Relaxed point defects in BiZnO3 (R3)

Each is one defect in a periodic cell, named by the atoms that it adds and removes. Nearby atoms may have rearranged, and its site needn't be the most stable one. Unless it was free, the lattice is the bulk crystal's, which may come from another functional.

One Bi vacancy (Bi11O36Zn12, charge +1), loosely relaxed in r2SCAN:
59
Lattice="5.5682 -6.4296 -4.7222 -2.7841 8.037 -4.7222 5.5682 6.4296 4.7222" pbc="T T T"
Bi 2.822 1.651 -9.094
O 1.527 3.322 -6.717
O 4.78 1.879 -6.63
O 4.536 -1.483 -6.417
O 4.737 4.682 -6.422
Bi -0.069 6.389 -5.542
Bi 5.61 6.343 -5.43
Bi 2.781 -1.212 -5.042
Bi 5.279 3.035 -4.986
Bi 0.248 3.074 -5.029
Bi 2.808 7.997 -4.632
O 3.768 -2.959 -4.207
O 6.425 4.716 -4.216
O 6.573 1.579 -4.063
O 0.943 4.893 -4.146
O -1.576 6.156 -4.052
O 6.473 -4.329 -3.965
O 6.202 -1.693 -3.956
O 4.026 6.173 -3.96
O 0.61 7.752 -4.034
O 6.171 7.79 -3.962
O 3.667 0.207 -3.868
O 0.988 1.56 -3.84
O 3.57 3.117 -3.85
Zn 8.312 4.695 -3.387
Zn 0.04 9.602 -3.329
Zn 5.505 -0.012 -3.11
Zn 2.793 4.798 -3.13
Zn 2.723 1.62 -2.758
Zn 5.586 -3.166 -2.362
Zn 5.546 6.432 -2.354
Zn 0.006 6.543 -2.401
Zn 2.749 11.165 -2.386
Zn 8.397 1.496 -2.141
O 7.491 6.085 -2.019
O 7.584 3.299 -1.774
O 1.748 9.535 -1.685
O 4.681 11.091 -1.727
O 4.702 -1.481 -1.578
O 7.241 -0.122 -1.624
O 1.602 -0.006 -1.606
O 4.838 1.422 -1.641
O 1.915 3.458 -1.65
O 4.522 4.803 -1.569
O 2.027 6.331 -1.641
O 4.688 8.107 -1.605
Bi 5.674 3.196 -0.813
Bi -0.014 3.337 -0.749
Bi 2.79 8.065 -0.622
Bi 2.815 4.799 0.091
O 6.617 1.954 0.65
O 6.438 4.804 0.574
O 3.781 9.568 0.578
O 4.127 2.985 0.75
O 3.594 6.842 0.959
Zn 8.421 1.88 1.359
Zn 5.544 6.481 1.733
O 4.708 4.943 3.048
O 4.709 7.925 3.327

One Bi vacancy (Bi11O36Zn12, charge +3), loosely relaxed in r2SCAN:
59
Lattice="5.5682 -6.4296 -4.7222 -2.7841 8.037 -4.7222 5.5682 6.4296 4.7222" pbc="T T T"
Bi 2.789 1.61 -7.502
O 4.884 1.818 -6.525
O 1.569 3.307 -6.468
O 4.521 -1.692 -6.301
O 4.752 4.775 -6.285
Bi -0.155 6.504 -5.462
Bi 5.805 6.484 -5.404
Bi 2.82 -1.413 -4.908
Bi 0.162 3.14 -4.851
Bi 5.322 3.163 -4.909
O 3.832 -3.143 -4.02
O 3.782 0.188 -4.048
O 6.639 1.671 -4.008
O 6.391 4.875 -4.036
O 0.873 4.994 -4.008
O 3.907 6.402 -3.958
O 0.865 7.868 -4.022
O 6.331 -1.741 -3.914
O 6.431 -4.489 -3.796
O 0.945 1.574 -3.764
O 3.6 3.144 -3.758
O -1.559 6.339 -3.846
O 6.263 7.822 -3.789
Zn 5.581 0.025 -3.295
Zn 8.321 4.717 -3.301
Zn 0.087 9.623 -3.296
Zn 5.541 9.754 -3.255
Zn 2.781 4.862 -3.22
Zn 2.782 1.519 -2.872
Zn 2.802 11.216 -2.38
Zn 5.604 -3.109 -2.295
Zn 8.337 1.592 -2.305
Zn 0.029 6.302 -2.331
Zn 5.489 6.449 -2.288
O 1.842 0.028 -1.824
O 7.491 6.102 -1.8
O 4.888 1.368 -1.68
O 7.588 3.356 -1.682
O 4.678 -1.477 -1.562
O 7.287 -0.059 -1.59
O 1.878 3.439 -1.55
O 1.955 6.28 -1.606
O 4.706 8.211 -1.581
O 1.662 9.676 -1.64
O 4.705 11.084 -1.592
O 4.41 4.893 -1.542
Bi 5.616 3.225 -0.82
Bi -0.038 3.024 -0.675
Bi 2.753 8.101 -0.711
Bi 5.606 -0.064 -0.159
Bi 2.728 4.815 -0.052
O 6.4 1.761 0.731
O 3.934 3.151 0.664
O 6.461 4.598 0.676
O 3.675 9.511 0.68
O 3.468 6.667 0.802
Zn 5.573 6.521 2.003
O 4.754 4.893 2.891
O 4.57 7.852 3.177

One Bi vacancy (Bi11O36Zn12, charge -1), loosely relaxed in r2SCAN:
59
Lattice="5.5682 -6.4296 -4.7222 -2.7841 8.037 -4.7222 5.5682 6.4296 4.7222" pbc="T T T"
Bi 2.784 1.616 -7.767
O 1.683 3.244 -6.698
O 4.59 1.697 -6.613
O 4.492 -1.532 -6.408
O 4.767 4.677 -6.441
Bi 5.77 6.377 -5.464
Bi -0.184 6.512 -5.52
Bi 5.483 -3.297 -5.449
Bi 2.826 -1.233 -4.988
Bi 0.266 3.094 -4.899
Bi 5.148 3.026 -4.819
Bi 2.81 7.984 -4.691
O 3.769 -3.031 -4.135
O 6.488 4.911 -4.136
O -1.897 6.402 -4.109
O 6.433 -4.655 -3.976
O 3.835 0.274 -3.997
O 0.753 5.104 -4.005
O 4.117 6.237 -3.973
O 0.57 7.798 -4.008
O 6.4 7.912 -3.982
O 6.171 -1.853 -3.917
O 6.842 1.466 -3.927
O 3.239 3.218 -3.875
O 0.971 1.446 -3.846
Zn 8.325 4.703 -3.425
Zn 0.072 9.606 -3.259
Zn 5.632 9.841 -3.337
Zn 5.613 -0.044 -3.146
Zn 2.737 4.894 -3.077
Zn 2.715 1.599 -2.823
Zn 8.315 1.542 -2.411
Zn 0.109 6.405 -2.407
Zn 5.466 6.397 -2.372
Zn 5.622 -3.059 -2.319
O 1.804 -0.008 -1.924
O 7.48 6.378 -1.866
O 4.928 1.464 -1.769
O 7.594 3.47 -1.809
O 1.775 9.474 -1.848
O 2.025 6.29 -1.684
O 4.717 8.175 -1.709
O 4.715 11.158 -1.711
O 7.313 -0.142 -1.632
O 1.816 3.41 -1.576
O 4.495 4.777 -1.612
O 4.662 -1.466 -1.549
Bi 5.708 3.203 -0.849
Bi 2.812 8.066 -0.697
Bi 2.838 4.762 0.125
O 6.451 4.78 0.511
O 3.717 9.587 0.547
O 6.636 1.98 0.642
O 4.112 2.918 0.621
O 3.743 6.789 0.745
Zn 5.517 6.489 1.878
Zn 5.593 3.067 2.248
O 4.628 4.816 2.681
O 4.558 7.967 3.084

One Bi vacancy (Bi11O36Zn12, charge -3), loosely relaxed in r2SCAN:
59
Lattice="5.5682 -6.4296 -4.7222 -2.7841 8.037 -4.7222 5.5682 6.4296 4.7222" pbc="T T T"
Bi 2.754 1.644 -7.76
O 1.559 3.461 -6.708
O 4.799 1.787 -6.556
O 4.79 4.654 -6.424
O 4.431 -1.415 -6.34
Bi 5.772 6.366 -5.457
Bi 5.385 -3.154 -5.423
Bi -0.177 6.45 -5.438
Bi 2.649 -0.882 -4.813
Bi 0.578 2.956 -4.772
Bi 5.112 2.964 -4.737
Bi 2.792 7.928 -4.655
O 3.607 -2.815 -4.19
O 1.3 0.904 -4.187
O 6.532 4.881 -4.214
O 6.823 1.417 -4.055
O -1.844 6.361 -4.123
O 0.572 7.91 -4.078
O 6.338 -4.493 -3.976
O 4.007 0.44 -4.002
O 2.937 3.15 -4.028
O 4.08 6.141 -4.007
O 6.308 7.849 -4.034
O 6.187 -1.798 -3.913
O 0.8 5.21 -3.939
Zn 8.342 4.684 -3.334
Zn 0.068 9.636 -3.18
Zn 5.55 10.1 -3.187
Zn 5.708 -0.031 -3.122
Zn 2.701 4.885 -3.134
Zn 2.768 1.571 -2.72
Zn 8.357 1.53 -2.429
Zn 5.43 6.371 -2.414
Zn 0.128 6.46 -2.364
Zn 5.67 -3.056 -2.316
O 1.876 -0.107 -1.954
O 7.412 6.083 -1.955
O 7.496 3.261 -1.898
O 1.806 9.507 -1.807
O 7.303 -0.166 -1.664
O 4.857 1.452 -1.749
O 4.488 4.677 -1.669
O 2.101 6.338 -1.694
O 4.769 8.125 -1.674
O 4.635 11.185 -1.685
O 1.721 3.407 -1.632
O 4.665 -1.482 -1.54
Bi 5.73 3.148 -0.832
Bi 2.899 8.126 -0.686
Bi 2.843 4.771 0.044
O 6.387 4.658 0.549
O 4.091 2.93 0.62
O 3.685 9.542 0.641
O 6.619 1.916 0.662
O 3.773 6.761 0.762
Zn 5.562 6.467 1.84
Zn 5.552 3.114 2.286
O 4.62 4.854 2.689
O 4.663 8.049 2.996

One Bi vacancy (Bi11O36Zn12, charge -5), loosely relaxed in r2SCAN:
59
Lattice="5.5682 -6.4296 -4.7222 -2.7841 8.037 -4.7222 5.5682 6.4296 4.7222" pbc="T T T"
Bi 2.762 1.591 -7.849
O 4.803 1.729 -6.595
O 1.653 3.28 -6.618
O 4.725 4.728 -6.502
O 4.52 -1.552 -6.434
Bi 5.699 6.327 -5.456
Bi -0.142 6.422 -5.476
Bi 5.39 -3.231 -5.448
Bi 4.995 2.747 -4.698
Bi 0.627 2.975 -4.725
Bi 2.748 8.015 -4.668
Bi 2.626 -0.784 -4.645
O 0.523 7.962 -4.164
O 3.867 -3.176 -4.05
O 1.26 0.967 -4.088
O 6.823 1.427 -4.061
O 6.497 4.979 -4.098
O -1.775 6.255 -4.132
O 6.262 7.911 -4.073
O 6.44 -4.494 -4.005
O 6.18 -1.733 -4.003
O 4.11 0.801 -4.008
O 2.87 3.224 -4.021
O 0.914 5.287 -3.982
O 4.063 6.226 -4
Zn 8.314 4.685 -3.22
Zn 0.026 9.662 -3.168
Zn 5.604 9.824 -3.211
Zn 5.678 -0.027 -3.114
Zn 2.775 4.962 -3.147
Zn 2.741 1.666 -2.615
Zn 5.561 -3.093 -2.445
Zn 8.349 1.553 -2.436
Zn 0.112 6.379 -2.39
Zn 5.501 6.352 -2.438
O 1.926 -0.163 -2.034
O 7.456 6.231 -1.902
O 1.851 9.511 -1.878
O 7.495 3.288 -1.834
O 7.284 -0.127 -1.664
O 4.867 1.517 -1.667
O 4.472 4.692 -1.726
O 2.08 6.349 -1.695
O 4.775 8.115 -1.684
O 4.716 11.154 -1.747
O 4.668 -1.441 -1.626
O 1.752 3.316 -1.633
Bi 5.711 3.224 -0.776
Bi 2.899 8.147 -0.701
Bi 2.797 4.765 0.039
O 4.034 2.924 0.629
O 6.162 4.698 0.629
O 6.617 1.939 0.669
O 3.728 6.748 0.733
O 3.606 9.531 0.679
Zn 5.492 6.43 1.819
Zn 5.596 3.162 2.247
O 4.607 4.851 2.78
O 4.677 7.976 2.951

One Bi vacancy (Bi11O36Zn12, charge +4, atomic moments summing to 0.9 μB), loosely relaxed in r2SCAN:
59
Lattice="5.5682 -6.4296 -4.7222 -2.7841 8.037 -4.7222 5.5682 6.4296 4.7222" pbc="T T T"
Bi 2.785 1.61 -7.506
O 4.832 1.807 -6.53
O 1.595 3.275 -6.474
O 4.51 -1.7 -6.311
O 4.757 4.767 -6.286
Bi -0.15 6.512 -5.466
Bi 5.809 6.488 -5.408
Bi 2.837 -1.393 -4.899
Bi 5.317 3.159 -4.901
Bi 0.154 3.128 -4.846
O 3.848 -3.13 -4.016
O 3.807 0.198 -4.028
O 6.636 1.652 -4.015
O 6.384 4.883 -4.032
O 0.851 5.004 -4.016
O 3.931 6.434 -3.953
O 0.871 7.866 -4.015
O 6.364 -1.776 -3.924
O 6.412 -4.554 -3.799
O 0.942 1.57 -3.759
O 3.585 3.166 -3.769
O -1.599 6.377 -3.845
O 6.312 7.839 -3.787
Zn 5.605 -0.006 -3.287
Zn 8.309 4.719 -3.309
Zn 2.775 4.896 -3.259
Zn 0.08 9.613 -3.306
Zn 5.545 9.78 -3.258
Zn 2.784 1.536 -2.873
Zn 5.619 -3.11 -2.286
Zn 8.329 1.608 -2.301
Zn 0.015 6.291 -2.332
Zn 5.493 6.457 -2.284
Zn 2.791 11.188 -2.339
O 1.852 0.031 -1.835
O 7.507 6.161 -1.796
O 4.899 1.412 -1.655
O 7.56 3.378 -1.668
O 4.7 -1.461 -1.559
O 7.288 -0.043 -1.584
O 1.876 3.414 -1.552
O 1.959 6.258 -1.632
O 4.697 8.21 -1.587
O 1.637 9.645 -1.64
O 4.717 11.074 -1.582
O 4.432 4.88 -1.54
Bi 5.622 3.24 -0.781
Bi -0.049 3.006 -0.688
Bi 2.747 8.08 -0.709
Bi 5.611 -0.041 -0.155
Bi 2.728 4.801 -0.09
O 3.918 3.163 0.666
O 6.469 4.625 0.673
O 3.654 9.497 0.683
O 6.392 1.784 0.754
O 3.461 6.625 0.78
Zn 5.579 6.499 2.002
O 4.767 4.876 2.9
O 4.56 7.837 3.159

One Zn vacancy (Bi12O36Zn11, charge +2), loosely relaxed in r2SCAN:
59
Lattice="5.5682 -6.4296 -4.7222 -2.7841 8.037 -4.7222 5.5682 6.4296 4.7222" pbc="T T T"
O 4.532 1.713 -6.523
O 4.788 4.908 -6.482
O 4.445 -1.633 -6.422
O 1.607 3.195 -6.384
Bi 0.016 6.314 -5.503
Bi 2.726 1.655 -5.447
Bi 5.597 6.585 -5.436
Bi 5.558 3.248 -5.325
Bi 2.642 8.069 -4.578
Bi -2.578 8.075 -4.525
O 6.454 1.612 -4.234
O 3.71 3.146 -4.209
O 6.409 4.893 -4.216
O 3.796 -3.164 -4.075
O 3.63 0.169 -4.075
O 6.136 -1.615 -4.017
O 1.05 5.063 -4.005
O -1.588 6.023 -4.044
O 4.036 6.318 -3.964
O 0.481 7.741 -4.049
O 6.309 -4.297 -3.894
O 1.298 1.494 -3.878
O 6.296 7.873 -3.879
Zn 8.227 4.701 -3.455
Zn 5.522 0.096 -3.175
Zn 2.885 4.804 -3.178
Zn 5.587 9.693 -3.181
Zn 0.029 6.419 -2.518
Zn 5.61 -3.093 -2.412
Zn 5.448 6.482 -2.353
Zn 8.501 1.592 -2.29
Zn 2.706 1.532 -2.221
O 4.712 -1.441 -1.657
O 1.671 -0.106 -1.657
O 7.277 0.081 -1.696
O 4.692 1.446 -1.716
O 1.945 3.348 -1.673
O 7.521 3.468 -1.739
O 4.477 4.786 -1.662
O 1.968 6.267 -1.681
O 7.5 6.317 -1.696
O 1.823 9.523 -1.728
O 4.719 11.052 -1.718
O 4.629 8.172 -1.608
Bi 5.609 3.186 -0.831
Bi 0.016 3.287 -0.723
Bi 2.755 7.916 -0.667
Bi 8.346 4.87 -0.238
Bi 5.513 9.62 0.096
Bi 2.815 4.686 0.151
O 6.634 1.939 0.59
O 6.439 4.77 0.619
O 4.263 3.117 0.75
O 3.725 6.679 0.82
O 3.325 9.32 0.84
Zn 5.619 6.391 1.655
Zn 5.583 3.184 2.274
O 4.735 5.015 3.087
O 4.833 7.938 3.125

One Zn vacancy (Bi12O36Zn11, charge +4), loosely relaxed in r2SCAN:
59
Lattice="5.5682 -6.4296 -4.7222 -2.7841 8.037 -4.7222 5.5682 6.4296 4.7222" pbc="T T T"
Bi 2.957 1.616 -9.223
Zn 2.809 4.815 -7.066
O 4.586 1.7 -6.491
O 4.473 -1.668 -6.354
O 4.731 4.895 -6.401
O 1.643 3.166 -6.345
Bi 0.041 6.288 -5.519
Bi 5.639 6.581 -5.471
Bi 2.757 1.605 -5.422
Bi 5.551 3.264 -5.273
Bi -0.001 3.178 -4.579
O 6.494 1.644 -4.212
O 6.363 -1.625 -4.063
O 3.671 0.106 -4.061
O 3.719 3.106 -4.149
O 6.369 4.952 -4.138
O 0.763 7.738 -4.064
O 3.787 -3.194 -4.019
O 1.087 5.075 -4.016
O -1.472 6.061 -3.964
O 3.938 6.46 -4.034
O 6.303 -4.334 -3.874
O 6.235 7.893 -3.888
O 1.323 1.435 -3.838
Zn 8.249 4.739 -3.419
Zn 2.932 4.828 -3.358
Zn 5.568 0.087 -3.314
Zn 5.492 9.657 -3.111
Zn 0.051 6.403 -2.501
Zn 5.503 6.525 -2.386
Zn 8.449 1.636 -2.288
Zn 2.715 1.499 -2.232
O 4.762 -1.455 -1.715
O 7.234 0.106 -1.661
O 4.691 1.416 -1.708
O 7.527 3.443 -1.684
O 4.391 4.874 -1.739
O 7.521 6.267 -1.684
O 1.793 9.631 -1.703
O 4.707 11.026 -1.701
O 1.702 -0.109 -1.583
O 1.946 3.351 -1.618
O 1.964 6.279 -1.628
O 4.66 8.183 -1.6
Bi 5.54 3.24 -0.877
Bi -0.023 3.203 -0.7
Bi 2.762 8.019 -0.694
Bi 8.343 4.833 -0.201
Bi 5.492 0.016 -0.118
Bi 2.766 4.82 -0.135
O 6.364 1.835 0.659
O 4.062 3.378 0.677
O 6.428 4.701 0.655
O 3.598 6.576 0.769
O 3.339 9.332 0.87
Zn 5.617 6.371 1.673
Zn 5.527 3.232 2.266
O 4.775 5.006 3.079
O 4.802 7.873 3.099

One Zn vacancy (Bi12O36Zn11, charge -2), loosely relaxed in r2SCAN:
59
Lattice="5.5682 -6.4296 -4.7222 -2.7841 8.037 -4.7222 5.5682 6.4296 4.7222" pbc="T T T"
O 4.249 1.518 -6.747
O 4.452 -1.673 -6.55
O 4.589 5.275 -6.547
O 1.644 3.185 -6.432
Bi 0.057 6.323 -5.585
Bi 2.657 1.626 -5.405
Bi 5.56 3.309 -5.367
Bi 5.544 6.727 -5.266
Bi 2.795 -1.597 -4.677
O 6.195 -1.413 -4.292
O 3.603 3.246 -4.306
O -1.711 5.966 -4.284
O 6.463 1.567 -4.241
O 6.406 4.981 -4.188
Bi -2.148 8.204 -4.204
O 4.126 -3.419 -4.092
O 1.047 5.202 -4.081
O 0.13 7.843 -4.084
O 3.635 0.452 -3.951
O 1.104 1.452 -3.966
Bi 2.402 8.386 -3.928
O 4.031 6.482 -3.822
O 6.462 7.883 -3.807
Zn 8.193 4.744 -3.267
Zn 5.721 9.651 -3.269
Zn 5.571 0.138 -3.06
Zn 2.899 4.837 -3.086
Zn 5.454 -3.184 -2.459
Zn -0.026 6.307 -2.509
Zn 2.774 1.526 -2.333
Zn 8.505 1.704 -2.207
Zn 5.524 6.415 -2.245
O 1.929 6.517 -2.032
O 4.583 -1.455 -1.948
O 1.971 3.322 -1.877
O 2.206 9.35 -1.879
O 4.815 11.069 -1.868
O 7.411 0.125 -1.788
O 1.654 -0.121 -1.724
O 4.723 1.476 -1.709
O 7.51 3.459 -1.699
O 4.526 4.74 -1.734
O 7.46 6.263 -1.612
O 4.684 8.07 -1.453
Bi 5.585 3.193 -0.834
Bi 0.12 3.326 -0.841
Bi 2.737 7.74 -0.56
Bi 5.417 9.611 0.054
O 6.787 1.871 0.505
O 1.196 2.381 0.738
O 6.184 4.641 0.728
O 4.293 2.612 0.761
O 3.674 6.532 0.824
O 3.299 9.308 0.825
Bi 2.755 4.325 0.924
Zn 5.519 6.376 1.734
Zn 5.666 3.241 2.292
O 4.394 4.808 2.795
O 4.872 7.998 3.006

One Zn vacancy (Bi12O36Zn11, charge -4), loosely relaxed in r2SCAN:
59
Lattice="5.5682 -6.4296 -4.7222 -2.7841 8.037 -4.7222 5.5682 6.4296 4.7222" pbc="T T T"
O 4.51 -1.72 -6.647
O 4.348 1.541 -6.598
O 4.708 5.217 -6.534
O 1.699 3.236 -6.384
Bi 0.016 6.336 -5.876
Bi 2.66 1.676 -5.352
Bi 5.609 3.229 -5.306
Bi 5.626 6.716 -5.288
Bi 2.815 -1.548 -4.789
O 6.106 -1.429 -4.265
O -1.675 5.926 -4.279
Bi 2.454 8.123 -4.342
O 6.507 1.477 -4.203
O 3.591 3.202 -4.168
O 1.088 5.203 -4.21
Bi -2.043 8.183 -4.157
O 6.426 5.042 -4.148
O 0.15 7.788 -4.137
O 1.098 1.478 -3.964
O 4.088 -3.306 -3.89
O 4.036 6.45 -3.897
O 3.573 0.417 -3.846
O 6.419 7.939 -3.817
Zn 8.221 4.748 -3.33
Zn 5.648 9.67 -3.233
Zn 2.846 4.806 -3.09
Zn 5.553 0.12 -3.043
Zn 0.024 6.233 -2.718
Zn 2.795 11.105 -2.389
Zn 5.509 -3.084 -2.345
Zn 2.699 1.596 -2.284
Zn 8.415 1.738 -2.287
Zn 5.544 6.418 -2.289
O 1.943 6.376 -2.021
O 1.999 9.262 -1.865
O 7.486 0.07 -1.843
O 1.934 3.374 -1.789
O 7.462 3.499 -1.777
O 4.631 10.713 -1.827
O 4.689 1.508 -1.652
O 4.542 4.757 -1.719
O 7.482 6.356 -1.651
O 5.002 -1.235 -1.61
O 1.441 0.183 -1.591
O 4.696 8.013 -1.465
Bi 5.593 3.218 -0.787
Bi 0.073 3.32 -0.777
Bi 2.763 7.71 -0.657
Bi 5.369 9.708 0.061
O 6.772 1.781 0.319
O 3.227 9.306 0.745
O 1.184 2.392 0.77
O 4.287 2.74 0.783
O 6.31 4.656 0.751
O 3.728 6.549 0.791
Bi 2.737 4.376 0.925
Zn 5.512 6.436 1.78
O 4.457 4.799 2.779
O 4.709 8.085 3.078

One Zn vacancy (Bi12O36Zn11, charge +3, atomic moments summing to 0.9 μB), loosely relaxed in r2SCAN:
59
Lattice="5.5682 -6.4296 -4.7222 -2.7841 8.037 -4.7222 5.5682 6.4296 4.7222" pbc="T T T"
Bi 2.977 1.621 -9.23
O 4.55 1.71 -6.516
O 4.77 4.9 -6.461
O 4.463 -1.656 -6.397
O 1.616 3.184 -6.364
Bi 0.033 6.313 -5.503
Bi 5.604 6.58 -5.457
Bi 2.741 1.638 -5.44
Bi 5.552 3.255 -5.311
Bi -0.026 3.188 -4.611
Bi 2.671 8.064 -4.648
O 6.467 1.614 -4.238
O 3.714 3.13 -4.191
O 6.402 4.912 -4.196
O 3.794 -3.172 -4.062
O 3.653 0.146 -4.074
O 6.229 -1.626 -4.028
O 1.071 5.059 -4.013
O -1.543 6.029 -4.009
O 4.022 6.347 -3.985
O 0.57 7.725 -4.037
O 6.291 -4.32 -3.882
O 1.315 1.477 -3.86
O 6.27 7.885 -3.893
Zn 8.237 4.707 -3.463
Zn 2.906 4.809 -3.254
Zn 5.536 0.093 -3.203
Zn 5.548 9.686 -3.156
Zn 0.036 6.407 -2.511
Zn 5.608 -3.148 -2.373
Zn 5.467 6.501 -2.383
Zn 8.484 1.599 -2.293
Zn 2.709 1.521 -2.217
O 4.732 -1.444 -1.686
O 7.265 0.096 -1.683
O 4.69 1.462 -1.71
O 7.508 3.451 -1.723
O 4.45 4.813 -1.693
O 7.51 6.308 -1.701
O 1.814 9.563 -1.723
O 4.723 11.049 -1.703
O 1.682 -0.108 -1.626
O 1.938 3.348 -1.646
O 1.979 6.257 -1.649
O 4.637 8.179 -1.612
Bi 5.581 3.218 -0.841
Bi -0.005 3.237 -0.716
Bi 2.759 7.96 -0.685
Bi 8.338 4.859 -0.238
Bi 2.781 4.745 0.02
O 6.424 4.765 0.62
O 6.523 1.959 0.651
O 4.179 3.233 0.729
O 3.675 6.636 0.794
O 3.334 9.313 0.855
Zn 5.619 6.386 1.668
Zn 5.565 3.207 2.276
O 4.755 5.008 3.095
O 4.821 7.899 3.111

One O vacancy (Bi12O35Zn12, charge +2), loosely relaxed in r2SCAN:
59
Lattice="5.5682 -6.4296 -4.7222 -2.7841 8.037 -4.7222 5.5682 6.4296 4.7222" pbc="T T T"
Bi 2.777 1.613 -9.345
O 4.715 1.739 -6.548
O 4.448 -1.724 -6.404
O 1.696 3.123 -6.406
Bi 5.622 6.385 -5.658
Bi 2.851 1.596 -5.493
Bi -0.002 6.37 -5.448
Bi 5.581 3.306 -4.836
Bi 2.793 -1.617 -4.672
Bi 0.043 3.138 -4.652
O 3.945 -3.547 -4.055
O 3.797 6.383 -4.052
O 6.117 7.808 -4.136
O 0.933 7.865 -4.072
O 6.094 -1.703 -4.005
O 3.812 0.382 -4.033
O 1.275 1.328 -3.981
O 6.672 1.667 -4.045
O 3.455 3.08 -3.99
O 0.935 5.144 -3.956
O -1.527 6.251 -3.963
O 6.492 5.135 -3.897
O 6.624 -4.289 -3.793
Zn 0.108 9.506 -3.366
Zn 5.632 0.11 -3.348
Zn 2.776 4.842 -3.195
Zn 8.336 4.84 -3.162
Zn 5.497 9.524 -3.211
Zn 5.284 -3.251 -2.558
Zn 2.768 1.576 -2.465
Zn 5.588 6.421 -2.515
Zn 8.382 1.718 -2.419
Zn -0.018 6.329 -2.367
O 7.129 0.119 -1.776
O 4.7 -1.497 -1.679
O 1.899 3.381 -1.704
O 4.423 4.792 -1.716
O 7.587 6.307 -1.693
O 4.719 8.159 -1.702
O 1.746 9.664 -1.741
O 4.793 11.098 -1.739
O 1.797 -0.026 -1.582
O 4.699 1.456 -1.632
O 7.438 3.377 -1.607
O 1.908 6.349 -1.6
Bi 2.8 8.087 -0.787
Bi 0.033 3.185 -0.736
Bi 5.513 3.223 -0.745
Bi 5.627 -0.029 -0.239
Bi 2.736 4.85 0.02
O 6.42 1.709 0.66
O 6.157 4.609 0.739
O 3.385 9.527 0.721
O 3.986 3.029 0.767
O 3.658 6.837 0.769
Zn 5.561 6.416 1.576
Zn 5.604 3.28 2.336
O 4.815 7.917 3.012
O 4.912 5.091 3.11

One O vacancy (Bi12O35Zn12, charge +4), loosely relaxed in r2SCAN:
59
Lattice="5.5682 -6.4296 -4.7222 -2.7841 8.037 -4.7222 5.5682 6.4296 4.7222" pbc="T T T"
Bi 2.775 1.616 -9.342
O 4.698 1.76 -6.509
O 4.421 -1.688 -6.403
O 1.662 3.166 -6.419
Bi 5.644 6.39 -5.675
Bi 2.836 1.625 -5.485
Bi -0.009 6.412 -5.485
Bi 5.6 3.316 -4.805
O 6.107 7.826 -4.132
O 3.85 -3.349 -4.042
O 6.087 -1.689 -4.004
O 3.668 0.187 -4.041
O 1.173 1.458 -4.01
O 6.678 1.66 -4.013
O 0.914 5.021 -4.033
O -1.475 6.267 -3.956
O 3.807 6.337 -4.01
O 0.923 7.83 -4.034
O 3.471 2.97 -3.921
O 6.551 5.15 -3.904
O 6.584 -4.29 -3.794
Zn 0.112 9.517 -3.352
Zn 5.57 0.11 -3.313
Zn 8.395 4.837 -3.294
Zn 5.486 9.558 -3.289
Zn 2.759 4.807 -3.165
Zn 5.3 -3.19 -2.565
Zn 5.571 6.405 -2.546
Zn 2.742 1.621 -2.408
Zn 8.394 1.659 -2.406
Zn -0.024 6.385 -2.38
O 7.129 0.103 -1.756
O 4.712 -1.486 -1.657
O 1.926 3.4 -1.686
O 4.447 4.779 -1.688
O 7.58 6.308 -1.664
O 4.715 8.169 -1.688
O 1.735 9.632 -1.701
O 4.772 11.071 -1.696
O 1.771 0.032 -1.591
O 4.696 1.411 -1.636
O 7.478 3.371 -1.629
O 1.888 6.3 -1.61
Bi 5.516 3.187 -0.758
Bi 2.781 8.031 -0.785
Bi 0.056 3.218 -0.746
Bi 5.638 -0.067 -0.207
Bi 8.345 4.815 -0.148
Bi 5.575 9.592 -0.072
Bi 2.75 4.847 0.056
O 6.414 1.71 0.659
O 6.359 4.617 0.713
O 3.499 9.505 0.701
O 4.056 3.055 0.827
O 3.672 6.83 0.789
Zn 5.585 6.438 1.609
Zn 5.593 3.244 2.359
O 4.937 5.091 3.076
O 4.788 7.932 3.091

One O vacancy (Bi12O35Zn12, charge -2), loosely relaxed in r2SCAN:
59
Lattice="5.5682 -6.4296 -4.7222 -2.7841 8.037 -4.7222 5.5682 6.4296 4.7222" pbc="T T T"
O 1.454 3.511 -6.597
O 4.502 -1.526 -6.467
O 4.918 1.92 -6.502
O 4.777 4.736 -6.432
Bi 2.721 1.539 -5.896
Bi 5.607 6.369 -5.359
Bi -0.017 6.463 -5.438
Bi 5.411 3.075 -4.685
Bi 0.146 3.236 -4.732
Bi 2.794 -1.449 -4.388
O 3.858 0.559 -4.262
O 3.16 3.152 -4.256
O 1.264 1.291 -4.196
O 0.564 8.001 -4.088
O 6.402 -4.369 -4.008
O 5.821 -1.794 -3.963
O 6.516 5.061 -3.954
O 4.013 6.242 -3.96
O 6.828 1.381 -3.876
O 0.96 5.286 -3.947
O -1.609 6.357 -3.923
O 6.299 7.791 -3.832
Zn 5.606 9.646 -3.281
Zn 5.491 0.04 -3.18
Zn 2.779 4.84 -3.202
Zn 8.419 4.866 -3.17
Zn -0.009 9.715 -3.205
Zn 2.801 1.65 -2.704
Zn 5.627 -3.139 -2.373
Zn 8.557 1.351 -2.438
Zn 0.057 6.514 -2.388
Zn 5.476 6.331 -2.344
O 1.771 -0.085 -1.837
O 4.68 1.373 -1.772
O 1.802 3.389 -1.773
O 4.641 -1.455 -1.678
O 7.384 -0.065 -1.607
O 4.249 4.807 -1.64
O 1.954 6.412 -1.63
O 4.688 8.173 -1.603
O 1.768 9.676 -1.598
O 7.413 5.616 -1.528
O 4.631 11.215 -1.549
Bi 5.709 3.25 -0.911
Bi -0.128 3.265 -0.856
Bi 2.788 8.096 -0.665
O 9.025 2.79 -0.153
Bi 0.023 0.051 -0.109
Bi 5.529 0.097 0.009
Bi 2.761 4.741 0.007
O 4.06 2.973 0.583
O 3.767 6.678 0.668
O 6.559 1.933 0.803
O 6.174 4.649 0.797
O 3.386 9.445 0.962
Zn 5.62 6.437 1.4
Zn 5.574 3.206 2.212
O 4.954 7.87 2.807
O 4.625 4.951 3.029
